Relaxed point defects in CuBi3Cs12O11 (P1)

Each is one defect in a periodic cell, named by the atoms that it adds and removes. Nearby atoms may have rearranged, and its site needn't be the most stable one. Unless it was free, the lattice is the bulk crystal's, which may come from another functional.

One O vacancy (Bi6Cs24Cu2O21, charge +2), loosely relaxed in r2SCAN+rVV10:
53
Lattice="0.0312 8.8178 -8.7519 0.1093 8.8939 8.8276 9.4438 0.0321 -8.7488" pbc="T T T"
Cs 9.224 9.203 -13.011
Cs 7.106 6.374 -11.171
O 6.798 9.247 -10.902
Bi 7.145 11.287 -10.781
O 9.086 2.404 -10.553
O 9.219 11.228 -10.642
O 2.426 7.034 -9.123
Cs 9.095 8.625 -8.998
Cs 4.476 4.696 -8.526
Cs 5.113 8.637 -8.497
O 7.157 6.064 -8.397
O 7.198 14.884 -8.312
Cs 7.316 2.507 -6.854
O 4.226 11.07 -6.827
Cs 7.507 11.312 -6.791
O 0.743 10.717 -6.706
Cu 2.481 10.877 -6.733
Bi 7.125 6.446 -6.364
Cs 2.32 7.25 -6.376
O 7.481 8.477 -6.406
Bi 7.422 15.229 -6.302
O 7.379 17.278 -6.325
O 5.061 6.568 -6.098
Cs 5.126 0.408 -4.596
Cs 4.47 4.172 -4.589
Cs 5.167 9.22 -4.62
Cs 4.554 13.01 -4.627
Cs 0.421 12.898 -4.273
Cs 0.4 4.045 -4.166
O 6.996 2.866 -4.052
Cs 9.119 9.318 -4.061
O 7.066 11.839 -3.962
O 0.493 6.675 -2.554
Cs 7.131 6.466 -2.399
O 2.848 13.472 -2.262
Bi 2.562 15.533 -2.328
Bi 2.526 6.669 -2.208
O 2.807 4.61 -2.145
O 6.782 9.318 -2.078
Bi 7.132 11.358 -1.949
Cs 2.412 1.893 -1.543
Cs 2.534 10.759 -1.548
O 2.534 7.015 -0.155
Cs 0.489 13.472 -0.093
Cs 0.389 4.611 0.029
Cs 9.236 8.716 -0.031
Cs 4.532 4.631 0.293
Cs 5.185 8.609 0.264
O 4.404 10.976 1.887
Cu 2.651 11.013 2.057
O 0.909 10.949 2.2
Cs 2.011 7.747 2.387
O 0.502 6.727 6.046

One O vacancy (Bi6Cs24Cu2O21, charge +1, atomic moments summing to 0.7 μB), loosely relaxed in r2SCAN+rVV10:
53
Lattice="0.0312 8.8178 -8.7519 0.1093 8.8939 8.8276 9.4438 0.0321 -8.7488" pbc="T T T"
Cs 9.206 9.205 -13.055
Cs 7.115 6.382 -11.187
O 6.782 9.253 -10.909
Bi 7.138 11.292 -10.786
O 9.08 2.404 -10.554
O 9.208 11.225 -10.625
O 2.424 7.048 -9.126
Cs 9.093 8.631 -8.989
Cs 4.474 4.679 -8.516
Cs 5.115 8.646 -8.491
O 7.17 6.058 -8.395
O 7.217 14.872 -8.34
Cs 7.323 2.511 -6.87
O 4.28 11.052 -6.839
Cs 7.521 11.318 -6.793
O 0.752 10.729 -6.704
Cu 2.509 10.871 -6.726
Bi 7.131 6.432 -6.36
Cs 2.317 7.279 -6.379
O 7.485 8.462 -6.399
O 7.36 17.317 -6.35
Bi 7.374 15.245 -6.305
O 5.066 6.561 -6.101
Cs 5.112 0.415 -4.642
Cs 4.463 4.155 -4.607
Cs 5.164 9.22 -4.632
Cs 4.548 12.971 -4.632
Cs 0.437 12.871 -4.273
Cs 0.413 4.028 -4.215
O 7.011 2.887 -4.054
Cs 9.128 9.318 -4.072
O 7.079 11.817 -3.963
O 0.496 6.682 -2.571
Cs 7.135 6.473 -2.386
Bi 2.565 15.527 -2.327
Bi 2.524 6.667 -2.21
O 2.845 13.469 -2.242
O 2.796 4.607 -2.141
O 6.775 9.326 -2.074
Bi 7.124 11.366 -1.942
Cs 2.403 1.888 -1.497
Cs 2.514 10.767 -1.482
O 2.504 7.033 -0.162
Cs 0.396 4.597 0.034
Cs 9.223 8.717 0
Cs 0.479 13.479 -0.049
Cs 4.541 4.637 0.308
Cs 5.177 8.627 0.285
O 4.43 11.015 1.875
Cu 2.657 11 2.064
O 0.902 10.877 2.213
Cs 2.006 7.78 2.389
O 0.508 6.72 6.034

One Cs vacancy (Bi6Cs23Cu2O22, charge -1), loosely relaxed in r2SCAN+rVV10:
53
Lattice="0.0312 8.8178 -8.7519 0.1093 8.8939 8.8276 9.4438 0.0321 -8.7488" pbc="T T T"
Cs 9.206 9.305 -13.078
Cs 7.208 6.476 -11.152
O 6.732 9.252 -10.965
Bi 7.159 11.267 -10.781
O 9.156 2.287 -10.656
O 9.229 11.151 -10.602
O 2.414 7.051 -9.049
Cs 9.398 8.709 -8.621
Cs 4.484 4.668 -8.52
Cs 5.139 8.607 -8.502
O 7.218 6.015 -8.339
O 7.221 14.841 -8.317
Cs 7.279 2.478 -6.869
O 4.302 10.935 -6.907
Cs 7.327 11.4 -6.828
Cu 2.509 10.938 -6.737
O 0.737 11.04 -6.68
O 7.392 8.479 -6.387
O 7.485 17.354 -6.394
Bi 7.109 6.438 -6.318
Cs 2.317 7.309 -6.345
Bi 7.363 15.297 -6.298
O 5.036 6.517 -6.105
O 5.359 15.25 -5.827
Cs 4.951 0.246 -4.708
Cs 4.468 4.056 -4.615
Cs 5.166 9.237 -4.61
Cs 4.479 12.946 -4.537
Cs 9.394 9.241 -4.389
Cs 0.372 4.002 -4.268
Cs 0.436 12.967 -4.263
O 7.081 2.968 -4.028
O 7.098 11.698 -4.008
O 0.55 6.722 -2.925
Bi 2.551 6.642 -2.401
Cs 7.077 6.498 -2.322
Bi 2.514 15.551 -2.259
O 2.746 4.574 -2.209
O 2.778 13.491 -2.155
O 6.734 9.298 -2.02
Bi 7.195 11.314 -1.981
Cs 2.472 1.9 -1.468
Cs 2.559 10.763 -1.542
O 2.436 7.121 -0.408
Cs 9.209 8.708 -0.067
Cs 0.439 4.626 0.018
Cs 0.445 13.422 0.001
Cs 4.396 4.806 0.463
Cs 4.948 8.575 0.463
O 4.332 11.082 1.888
Cu 2.536 11.094 2.01
O 0.755 11.171 2.06
O 0.447 6.76 6.171

One Cu vacancy (Bi6Cs24CuO22, charge -1), loosely relaxed in r2SCAN+rVV10:
53
Lattice="0.0312 8.8178 -8.7519 0.1093 8.8939 8.8276 9.4438 0.0321 -8.7488" pbc="T T T"
Cs 9.068 9.139 -12.973
Cs 6.987 6.397 -11.248
O 6.801 9.281 -10.923
Bi 7.15 11.316 -10.789
O 9.221 11.252 -10.574
O 8.878 2.488 -10.407
O 2.311 7.065 -9.069
Cs 9.175 8.738 -8.849
Cs 5.23 8.576 -8.569
Cs 2.355 10.716 -8.509
Cs 4.421 4.683 -8.434
O 7.142 6.038 -8.432
O 7.269 14.889 -8.396
O 4.705 11.014 -7.081
Cs 7.507 2.426 -6.904
Cs 7.516 11.42 -6.816
Bi 7.143 6.361 -6.382
Cs 2.218 7.653 -6.367
O 7.577 8.375 -6.365
Bi 7.141 15.254 -6.354
O 7.404 17.288 -6.409
O 0.896 10.483 -6.312
O 5.091 6.549 -6.07
O 5.064 15.334 -6.137
Cs 5.202 9.256 -4.788
Cs 4.384 12.821 -4.832
Cs 5.066 0.411 -4.681
Cs 4.44 4.104 -4.625
Cs 0.496 12.748 -4.299
Cs 9.264 9.336 -4.172
O 7.06 2.965 -4.052
Cs 0.478 3.934 -4.107
O 7.077 11.863 -3.997
O 0.39 6.622 -2.644
Cs 7.133 6.432 -2.499
Bi 2.435 6.831 -2.363
O 2.853 4.824 -2.268
Bi 2.561 15.546 -2.276
O 6.775 9.273 -2.219
O 2.811 13.485 -2.157
Bi 6.965 11.334 -2.001
Cs 2.558 10.776 -1.496
O 2.42 7.253 -0.329
Cs 0.35 4.782 -0.221
Cs 9.097 8.619 -0.205
Cs 0.509 13.445 0.035
Cs 4.598 4.711 0.131
Cs 5.146 8.66 0.245
O 4.473 11.002 1.838
Cu 2.681 10.944 2.024
O 0.916 10.931 2.152
Cs 2.318 7.441 2.406
O 0.519 6.731 5.986

One Bi vacancy (Bi5Cs24Cu2O22, charge -3), relaxed in r2SCAN+rVV10:
53
Lattice="0.0312 8.8178 -8.7519 0.1093 8.8939 8.8276 9.4438 0.0321 -8.7488" pbc="T T T"
Cs 9.105 9.183 -13.094
Cs 7.177 6.194 -11.192
O 6.774 9.15 -10.953
Bi 7.078 11.192 -10.767
O 9.145 11.182 -10.567
O 2.428 6.977 -9.014
Cs 9.086 8.571 -8.876
Cs 4.572 4.631 -8.596
Cs 5.137 8.543 -8.483
O 7.249 5.911 -8.248
O 7.218 14.442 -8.077
O 4.271 10.906 -7.156
Cs 7.329 2.566 -6.893
Cs 7.452 11.363 -6.849
Cu 2.52 10.895 -6.748
O 7.396 17.477 -6.472
O 7.378 8.44 -6.404
O 0.784 10.959 -6.39
Cs 2.247 7.28 -6.343
Bi 7.091 6.418 -6.245
O 4.996 6.493 -6.126
Bi 7.2 15.225 -6.112
O 5.067 15.404 -5.925
Cs 5.112 0.366 -4.758
O 7.229 13.305 -4.788
Cs 4.464 4.133 -4.594
Cs 5.023 9.157 -4.575
Cs 4.534 12.916 -4.586
Cs 0.414 12.882 -4.174
Cs 0.44 3.905 -4.147
O 7.012 2.896 -4.018
Cs 8.675 9.408 -3.651
O 0.524 6.668 -2.709
Bi 2.538 6.817 -2.26
O 6.351 8.718 -2.292
O 2.995 4.805 -2.151
Cs 7.088 6.177 -2.161
O 2.798 13.461 -2.155
Bi 2.55 15.526 -2.233
O 0.304 2.269 -1.834
Cs 2.87 1.973 -1.614
Cs 2.435 10.685 -1.392
O 2.398 7.241 -0.235
Cs 0.49 4.396 -0.113
Cs 9.277 8.916 -0.049
Cs 0.469 13.434 0.088
Cs 5.253 8.665 0.26
Cs 4.441 4.783 0.481
O 0.911 10.867 1.732
Cu 2.665 11.069 1.928
O 4.454 11.226 1.927
Cs 2.219 7.694 2.475
O 0.5 6.763 6.127

One interstitial O atom (Bi6Cs24Cu2O23, charge -2), loosely relaxed in r2SCAN+rVV10:
55
Lattice="0.0312 8.8178 -8.7519 0.1093 8.8939 8.8276 9.4438 0.0321 -8.7488" pbc="T T T"
Cs 9.158 9.044 -13.17
Cs 7.063 6.383 -11.181
O 6.754 9.198 -10.995
Bi 7.157 11.219 -10.796
O 9.22 11.108 -10.607
O 9.091 2.301 -10.534
O 2.555 7.186 -9.202
Cs 9.196 8.626 -8.839
Cs 9.221 17.384 -8.676
Cs 4.459 4.71 -8.47
Cs 5.179 8.615 -8.497
O 7.163 14.87 -8.384
O 7.181 6.002 -8.346
Cs 7.278 2.466 -6.851
O 4.345 10.926 -6.915
Cs 7.479 11.345 -6.825
Cu 2.552 10.971 -6.722
O 0.777 11.048 -6.626
Cs 2.38 7.398 -6.395
O 7.399 8.46 -6.387
O 7.28 17.364 -6.39
Bi 7.201 6.411 -6.314
O 9.477 15.204 -6.304
Bi 7.267 15.274 -6.323
O 4.818 15.425 -6.077
O 5.158 6.434 -5.978
Cs 4.96 0.261 -4.729
Cs 4.415 4.032 -4.601
Cs 5.155 9.223 -4.631
Cs 4.596 13.013 -4.634
Cs 0.373 4.124 -4.41
Cs 9.242 9.286 -4.197
Cs 0.463 12.802 -4.204
O 7.06 2.975 -4.025
O 7.167 11.687 -4.013
O 0.378 6.617 -2.528
Cs 7.104 6.434 -2.37
Bi 2.569 15.537 -2.364
Bi 2.417 6.628 -2.295
O 2.72 4.576 -2.203
O 2.89 13.49 -2.176
O 6.765 9.252 -2.097
Bi 7.15 11.279 -1.989
Cs 2.392 1.848 -1.454
Cs 2.519 10.787 -1.421
O 2.438 7.039 -0.276
Cs 0.371 4.55 -0.015
Cs 0.472 13.581 0.061
Cs 4.507 4.72 0.347
Cs 5.069 8.576 0.356
O 4.352 11.149 1.852
Cu 2.582 10.854 2.028
O 0.842 10.528 2.108
Cs 2.18 7.234 2.449
O 0.49 6.679 6.11

One interstitial Cs atom (Bi6Cs25Cu2O22, charge +1), relaxed in r2SCAN+rVV10:
55
Lattice="0.0312 8.8178 -8.7519 0.1093 8.8939 8.8276 9.4438 0.0321 -8.7488" pbc="T T T"
Cs 9.347 9.327 -13.388
O 7.188 11.595 -12.576
Cs 6.061 6.103 -11.191
O 6.665 8.951 -10.988
Bi 7.233 10.91 -10.633
O 9.181 2.278 -10.492
O 9.297 10.671 -10.447
Cs 9.098 7.503 -10.311
O 2.438 6.98 -9.013
Cs 9.357 17.484 -8.669
O 7.179 5.981 -8.489
Cs 5.132 8.579 -8.384
Cs 4.745 13.296 -8.363
Cs 4.42 4.568 -8.349
O 7.359 14.725 -8.133
O 4.365 10.891 -6.821
Cs 7.241 2.578 -6.702
Cu 2.571 11 -6.66
Bi 7.347 6.451 -6.47
O 7.614 8.509 -6.499
O 0.822 11.279 -6.497
Cs 7.381 11.531 -6.477
O 7.376 17.375 -6.428
Cs 2.49 6.963 -6.197
Bi 7.233 15.338 -6.165
O 5.325 6.445 -5.992
O 5.158 15.242 -5.923
Cs 4.977 0.331 -4.607
Cs 5.251 9.069 -4.592
Cs 4.414 12.751 -4.556
Cs 4.664 4.156 -4.327
Cs 9.282 9.321 -4.037
Cs 0.337 12.892 -4.027
Cs 0.359 4.343 -3.9
O 7.04 11.973 -3.697
O 1.87 7.4 -3.406
Cs 7.196 6.441 -2.188
O 2.84 13.452 -2.156
Bi 2.531 15.516 -2.213
O 6.84 9.264 -2.051
Bi 3.203 6.673 -2.005
Cs 2.6 10.538 -1.95
O 2.715 4.655 -1.929
Bi 7.213 11.277 -1.76
Cs 2.539 1.865 -1.553
O 2.341 7.315 -0.211
Cs 0.531 13.346 0.046
Cs 0.466 4.359 0.155
Cs 5.104 8.792 0.483
Cs 0.576 9.485 0.98
O 4.412 11.165 2.213
Cs 2.425 6.741 2.543
Cu 2.658 11.401 2.496
O 0.9 11.703 2.645
O 0.475 6.738 6.182

One interstitial Cu atom (Bi6Cs24Cu3O22, charge +1), loosely relaxed in r2SCAN+rVV10:
55
Lattice="0.0312 8.8178 -8.7519 0.1093 8.8939 8.8276 9.4438 0.0321 -8.7488" pbc="T T T"
Cs 9.153 9.294 -12.999
Cs 7.072 6.547 -11.17
O 6.73 9.362 -10.928
Bi 7.146 11.376 -10.702
O 9.22 11.257 -10.598
O 9.388 2.313 -10.167
O 2.409 6.942 -9.046
Cs 9.156 17.047 -8.898
Cs 9.181 8.886 -8.751
Cs 4.467 4.71 -8.494
Cs 5.125 8.703 -8.465
O 7.119 6.25 -8.389
O 7.197 14.825 -8.26
Cs 7.14 2.531 -6.679
Cu 2.629 10.953 -6.736
O 4.399 11.075 -6.748
O 0.821 10.782 -6.638
Cs 7.412 11.434 -6.647
Cs 2.317 7.483 -6.373
Bi 7.114 6.518 -6.338
O 7.466 8.548 -6.287
O 7.444 17.328 -6.324
Bi 7.129 15.296 -6.24
O 5.054 6.663 -6.049
O 5.059 15.406 -5.991
Cs 4.423 4.226 -4.671
Cs 5.041 0.382 -4.631
Cs 5.237 9.269 -4.508
Cs 4.67 12.975 -4.437
Cs 0.455 4.144 -4.244
Cs 0.475 12.91 -4.248
Cs 9.314 9.334 -4.147
O 7 3.148 -3.924
O 7.413 11.892 -3.687
O 0.512 6.812 -2.725
Cs 7.07 6.368 -2.42
Bi 2.546 6.858 -2.356
Bi 2.551 15.506 -2.262
O 2.827 4.808 -2.229
O 2.851 13.453 -2.197
O 7.001 9.317 -2.034
Cs 2.791 2.055 -1.804
Bi 7.369 11.314 -1.724
Cs 2.556 10.764 -1.484
O 2.48 7.304 -0.331
Cs 0.388 5.135 -0.159
Cs 0.495 13.349 0.088
Cs 5.184 8.684 0.307
Cu 0.437 2.128 0.369
Cs 4.457 4.76 0.363
O 4.375 11.04 1.913
Cu 2.583 11.012 2.087
O 0.809 11.044 2.185
Cs 2.359 7.473 2.431
O 0.493 6.659 6.066

O in place of one Cs atom (Bi6Cs23Cu2O23, charge -1, atomic moments summing to 1.9 μB), loosely relaxed in r2SCAN+rVV10:
54
Lattice="0.0312 8.8178 -8.7519 0.1093 8.8939 8.8276 9.4438 0.0321 -8.7488" pbc="T T T"
Cs 9.267 9.239 -13.072
Cs 7.138 6.378 -11.183
O 6.722 9.138 -11.04
Bi 6.951 11.193 -10.902
O 9.103 2.276 -10.623
O 8.969 11.226 -10.524
O 2.46 7.282 -9.23
Cs 9.4 8.753 -8.999
Cs 5.109 8.533 -8.553
O 7.191 5.906 -8.42
O 7.275 14.822 -8.405
O 4.37 10.951 -7.022
Cs 7.388 2.469 -6.949
Cs 7.428 11.299 -6.928
Cu 2.593 11.02 -6.797
O 7.443 8.478 -6.585
O 0.854 11.225 -6.606
O 7.516 17.305 -6.461
Bi 7.181 6.437 -6.424
Cs 2.266 6.937 -6.436
Bi 7.199 15.269 -6.387
O 5.129 15.373 -6.156
O 5.129 6.529 -6.112
Cs 5.067 0.311 -4.774
Cs 4.474 4.114 -4.698
Cs 5.075 9.172 -4.702
Cs 4.563 12.947 -4.616
Cs 0.375 4.009 -4.281
Cs 9.158 9.191 -4.263
O 7.059 2.791 -4.169
O 7.133 11.643 -4.105
Cs 0.523 12.822 -4.104
O 0.517 6.672 -2.812
Cs 7.108 6.369 -2.429
Bi 2.532 6.606 -2.366
O 2.993 13.741 -2.362
Bi 2.537 15.742 -2.423
O 2.741 4.54 -2.288
O 6.796 9.209 -2.163
Bi 7.155 11.248 -2.072
Cs 2.44 1.847 -1.523
O 2.461 6.914 -0.325
Cs 0.639 13.364 -0.27
Cs 0.407 4.571 -0.079
Cs 9.2 8.579 -0.144
Cs 4.983 8.684 0.148
Cs 4.521 4.675 0.23
Cs 4.518 13.453 0.181
O 4.378 10.946 1.848
Cu 2.605 11.229 2.062
O 1.325 9.998 2.239
O 2.271 13.041 2.191
Cs 2.269 7.277 2.396
O 0.457 6.736 6.054

O in place of one Cs atom (Bi6Cs23Cu2O23, charge -3), loosely relaxed in r2SCAN+rVV10:
54
Lattice="0.0312 8.8178 -8.7519 0.1093 8.8939 8.8276 9.4438 0.0321 -8.7488" pbc="T T T"
Cs 9.159 9.023 -13.229
Cs 7.168 6.324 -11.222
O 6.807 9.102 -11.1
Bi 6.914 11.164 -10.906
O 9.174 2.228 -10.612
O 8.876 11.336 -10.336
O 2.607 7.24 -9.278
Cs 9.26 17.279 -8.795
Cs 5.24 8.516 -8.571
O 7.209 14.812 -8.474
O 7.204 5.803 -8.436
O 4.372 10.85 -7.035
Cs 7.536 11.331 -6.968
Cs 7.367 2.425 -6.931
Cu 2.59 10.94 -6.775
O 7.541 8.39 -6.618
O 0.825 11.042 -6.597
Cs 2.438 7.358 -6.458
O 7.332 17.304 -6.512
Bi 7.299 6.345 -6.44
Bi 7.316 15.212 -6.415
O 9.538 15.176 -6.416
O 4.872 15.363 -6.171
O 5.259 6.422 -6.072
Cs 4.485 4.034 -4.704
Cs 5.223 9.165 -4.747
Cs 4.694 12.937 -4.696
Cs 9.296 9.221 -4.321
O 7.111 2.896 -4.133
O 7.244 11.589 -4.09
Cs 0.641 12.599 -3.964
O 0.489 6.644 -2.614
Cs 7.202 6.312 -2.452
Bi 2.635 15.657 -2.462
O 3.137 13.665 -2.361
O 2.764 4.51 -2.3
Bi 2.521 6.574 -2.331
O 6.876 9.149 -2.207
Bi 7.231 11.181 -2.064
Cs 2.471 1.79 -1.508
O 2.508 6.862 -0.29
Cs 0.094 8.821 -0.211
Cs 0.433 4.488 -0.098
Cs 0.709 13.409 -0.034
Cs 5.033 8.611 0.222
Cs 4.566 13.425 0.198
Cs 4.567 4.654 0.284
O 4.422 11.06 1.897
Cu 2.638 10.858 2.043
O 0.872 10.712 2.167
Cs 2.218 7.047 2.418
Cs 5.136 9.083 3.996
Cs 0.528 12.981 4.334
O 0.561 6.62 6.005

O in place of one Cs atom (Bi6Cs23Cu2O23, charge -2, atomic moments summing to 1 μB), loosely relaxed in r2SCAN+rVV10:
54
Lattice="0.0312 8.8178 -8.7519 0.1093 8.8939 8.8276 9.4438 0.0321 -8.7488" pbc="T T T"
Cs 9.282 9.282 -13.104
Cs 7.176 6.396 -11.188
O 6.694 9.139 -11.034
Bi 6.957 11.189 -10.91
O 9.097 2.263 -10.623
O 8.964 11.217 -10.493
O 2.404 7.291 -9.242
Cs 9.407 8.769 -8.966
Cs 5.088 8.527 -8.546
O 7.213 5.94 -8.421
O 7.299 14.814 -8.385
Cs 7.36 2.489 -6.95
O 4.425 10.981 -7.012
Cs 7.438 11.292 -6.94
Cu 2.625 11.041 -6.795
O 0.863 11.21 -6.655
O 7.421 8.485 -6.573
Bi 7.191 6.445 -6.418
Cs 2.278 6.882 -6.434
Bi 7.184 15.267 -6.371
O 7.528 17.297 -6.431
O 5.114 15.376 -6.157
O 5.145 6.542 -6.104
Cs 5.033 0.34 -4.809
Cs 4.455 4.103 -4.731
Cs 5.063 9.199 -4.717
Cs 4.56 12.945 -4.616
Cs 9.155 9.189 -4.282
O 7.095 2.794 -4.168
O 7.144 11.647 -4.106
Cs 0.511 12.812 -4.111
O 0.538 6.672 -2.899
Cs 7.106 6.389 -2.406
Bi 2.532 6.571 -2.372
O 2.944 13.721 -2.374
Bi 2.516 15.729 -2.43
O 2.724 4.509 -2.256
O 6.753 9.224 -2.148
Bi 7.15 11.253 -2.072
Cs 2.436 1.824 -1.49
O 2.419 6.909 -0.337
Cs 0.688 13.325 -0.208
Cs 0.41 4.545 -0.069
Cs 9.186 8.607 -0.119
Cs 4.517 4.684 0.24
Cs 4.926 8.748 0.191
Cs 4.503 13.445 0.211
O 4.501 11.038 1.853
Cu 2.636 11.146 2.052
O 1.27 9.955 2.225
O 2.34 13.041 2.19
Cs 2.219 7.29 2.397
Cs 0.55 12.848 4.485
O 0.439 6.733 6.022

O in place of one Cu atom (Bi6Cs24CuO23, charge +1), loosely relaxed in r2SCAN+rVV10:
54
Lattice="0.0312 8.8178 -8.7519 0.1093 8.8939 8.8276 9.4438 0.0321 -8.7488" pbc="T T T"
O 7.451 8.403 -15.192
Cs 9.202 9.176 -12.926
Cs 7.089 6.338 -11.206
O 6.909 9.229 -10.944
Bi 7.191 11.278 -10.785
O 9.26 11.246 -10.593
O 9.027 2.397 -10.535
O 2.425 7.15 -9.142
Cs 9.244 8.669 -8.844
Cs 5.233 8.594 -8.6
Cs 4.421 4.698 -8.44
O 7.105 6.098 -8.386
O 7.241 14.852 -8.342
Cs 7.336 2.45 -6.862
O 3.555 10.673 -6.9
O 2.457 11.662 -6.912
O 1.137 10.995 -6.838
Cs 7.621 11.367 -6.795
Cs 2.339 7.794 -6.481
Bi 7.096 6.482 -6.352
O 7.398 8.525 -6.423
Bi 7.216 15.258 -6.308
O 5.038 6.603 -6.063
O 5.149 15.346 -6.028
Cs 4.42 12.891 -4.656
Cs 5.104 0.372 -4.639
Cs 4.451 4.109 -4.604
Cs 5.204 9.231 -4.603
Cs 0.506 12.863 -4.26
Cs 0.46 3.99 -4.166
Cs 9.259 9.28 -4.19
O 7.108 2.933 -4.043
O 7.052 11.766 -4.015
O 0.473 6.674 -2.63
Cs 7.087 6.353 -2.427
Bi 2.512 6.663 -2.291
Bi 2.557 15.558 -2.33
O 6.813 9.238 -2.165
O 2.872 13.505 -2.204
O 2.79 4.615 -2.136
Bi 7.085 11.293 -1.998
Cs 2.579 10.785 -1.401
Cs 2.316 1.889 -0.987
O 2.509 7.077 -0.259
Cs 9.092 8.554 -0.215
Cs 0.341 4.722 -0.035
Cs 0.535 13.491 0.007
Cs 4.49 4.676 0.334
Cs 5.177 8.628 0.294
O 4.463 11.009 1.889
O 0.886 10.959 2.133
Cu 2.664 10.96 2.056
Cs 2.389 7.437 2.441
O 0.489 6.674 6.055

O in place of one Cu atom (Bi6Cs24CuO23, charge -1), loosely relaxed in r2SCAN+rVV10:
54
Lattice="0.0312 8.8178 -8.7519 0.1093 8.8939 8.8276 9.4438 0.0321 -8.7488" pbc="T T T"
Cs 9.093 9.125 -12.909
Cs 7.004 6.23 -11.181
O 6.801 9.072 -10.957
Bi 7.066 11.114 -10.705
O 9.128 11.087 -10.403
O 2.485 7.427 -9.199
Cs 9.236 8.527 -8.866
Cs 5.239 8.435 -8.455
O 7.156 5.943 -8.398
O 7.207 14.805 -8.366
Cs 4.363 4.784 -8.233
O 4.703 10.806 -6.981
Cs 7.248 2.415 -6.838
Cs 2.271 9.875 -6.783
Cs 7.483 11.251 -6.83
O 1.793 12.703 -6.466
Bi 7.441 6.253 -6.363
O 7.673 8.308 -6.381
Bi 7.169 15.142 -6.323
O 7.503 17.185 -6.314
O 5.111 15.206 -6.031
O 5.46 6.281 -5.783
Cs 5.018 0.21 -4.724
Cs 5.301 8.996 -4.713
Cs 4.39 12.674 -4.688
Cs 4.46 4.007 -4.571
Cs 0.351 4.049 -4.321
Cs 9.4 9.245 -4.325
O 7.019 2.791 -3.954
O 7.157 11.73 -3.965
Cs 0.384 12.879 -3.927
O 0.427 6.685 -2.703
Cs 7.033 6.327 -2.448
Bi 2.476 6.643 -2.408
O 2.731 4.583 -2.251
Bi 2.568 15.525 -2.282
O 6.821 9.164 -2.158
Bi 7.225 11.187 -1.978
O 2.82 13.494 -1.91
Cs 2.5 1.81 -1.803
O 9.303 11.043 -1.812
Cs 2.538 10.744 -1.269
O 2.505 7.138 -0.398
Cs 0.361 4.565 -0.24
Cs 9.121 8.444 -0.189
Cs 0.494 13.433 0.127
Cs 4.419 4.443 0.331
Cs 5.117 8.507 0.312
O 4.466 10.931 1.879
Cu 2.678 10.972 2.096
O 0.445 3.15 2.178
O 0.922 11.151 2.18
Cs 2.244 6.815 2.398
O 0.484 6.738 6.161

O in place of one Cu atom (Bi6Cs24CuO23, charge -2, atomic moments summing to 0.2 μB), loosely relaxed in r2SCAN+rVV10:
54
Lattice="0.0312 8.8178 -8.7519 0.1093 8.8939 8.8276 9.4438 0.0321 -8.7488" pbc="T T T"
Cs 9.054 9.097 -12.877
Cs 6.989 6.226 -11.185
O 6.748 9.07 -10.909
Bi 6.948 11.128 -10.692
O 8.974 11.186 -10.239
O 2.481 7.46 -9.232
Cs 9.225 8.512 -8.945
O 7.155 5.896 -8.426
Cs 5.222 8.406 -8.413
O 7.203 14.79 -8.37
Cs 4.378 4.766 -8.229
O 4.739 10.844 -7.129
Cs 7.519 11.228 -6.874
Cs 7.268 2.408 -6.832
Cs 2.265 9.943 -6.771
Bi 7.494 6.214 -6.398
O 7.779 8.261 -6.437
O 7.496 17.191 -6.367
Bi 7.155 15.151 -6.33
O 5.098 15.254 -6.039
O 5.525 6.254 -5.785
Cs 5.029 0.226 -4.735
Cs 5.354 8.962 -4.719
Cs 4.394 12.631 -4.732
Cs 4.459 4.024 -4.556
Cs 0.344 4.046 -4.278
Cs 9.406 9.249 -4.324
O 7.018 2.769 -3.953
O 7.154 11.673 -3.98
Cs 0.419 12.8 -3.884
O 0.419 6.654 -2.686
Cs 7.064 6.286 -2.458
Bi 2.489 6.638 -2.424
O 2.698 4.528 -2.259
Bi 2.567 15.546 -2.307
O 6.878 9.112 -2.153
Bi 7.215 11.148 -1.987
O 2.848 13.536 -1.896
Cs 2.532 1.791 -1.76
O 9.292 11.035 -1.8
Cs 2.475 10.793 -1.184
O 2.489 7.136 -0.401
Cs 0.377 4.567 -0.275
Cs 9.139 8.453 -0.183
Cs 0.507 13.476 0.174
Cs 4.388 4.487 0.31
Cs 5.089 8.515 0.269
O 4.496 10.935 1.887
O 0.425 3.222 2.176
Cu 2.711 10.979 2.15
O 1.728 3.981 2.268
O 0.961 11.183 2.261
Cs 2.219 6.844 2.384
O 0.482 6.719 6.144

O in place of one Bi atom (Bi5Cs24Cu2O23, charge +1), loosely relaxed in r2SCAN+rVV10:
54
Lattice="0.0312 8.8178 -8.7519 0.1093 8.8939 8.8276 9.4438 0.0321 -8.7488" pbc="T T T"
Cs 9.153 9.182 -13.026
Cs 7.112 6.358 -11.214
O 6.798 9.201 -10.933
Bi 7.122 11.246 -10.83
O 9.175 2.408 -10.607
O 9.182 11.22 -10.552
O 2.438 6.964 -9.01
Cs 9.134 8.651 -8.937
Cs 4.502 4.651 -8.484
Cs 5.107 8.591 -8.509
O 7.207 6.029 -8.349
O 7.393 15.287 -8.162
Cs 7.304 2.417 -6.854
O 4.232 11.001 -6.946
Cu 2.494 10.891 -6.76
Cs 7.404 11.399 -6.802
O 7.38 15.61 -6.758
O 0.76 10.818 -6.635
O 7.613 17.003 -6.532
O 7.4 8.52 -6.416
Bi 7.143 6.471 -6.323
Cs 2.343 7.233 -6.306
O 5.077 6.509 -6.057
O 4.398 15.403 -5.951
Cs 5.087 0.064 -4.73
Cs 4.522 4.043 -4.574
Cs 5.169 9.269 -4.593
Cs 4.554 13.038 -4.527
Cs 0.332 4.131 -4.285
Cs 9.239 9.344 -4.173
Cs 0.472 12.872 -4.183
O 7.121 2.858 -4.095
O 7.166 11.754 -3.983
O 0.493 6.706 -2.741
Cs 7.163 6.511 -2.309
Bi 2.517 6.708 -2.306
O 2.803 4.656 -2.204
Bi 2.582 15.52 -2.236
O 6.877 9.277 -2.101
O 2.796 13.455 -2.126
Bi 7.207 11.316 -1.965
Cs 2.568 1.991 -1.596
Cs 2.526 10.74 -1.439
O 2.417 7.127 -0.293
Cs 0.431 4.612 -0.052
Cs 9.386 8.76 -0.084
Cs 0.447 13.48 0.061
Cs 4.582 4.848 0.501
Cs 5.093 8.528 0.457
O 4.338 10.96 1.917
Cu 2.59 11.031 2.083
O 0.856 11.176 2.152
Cs 1.928 7.291 2.443
O 0.512 6.736 6.14
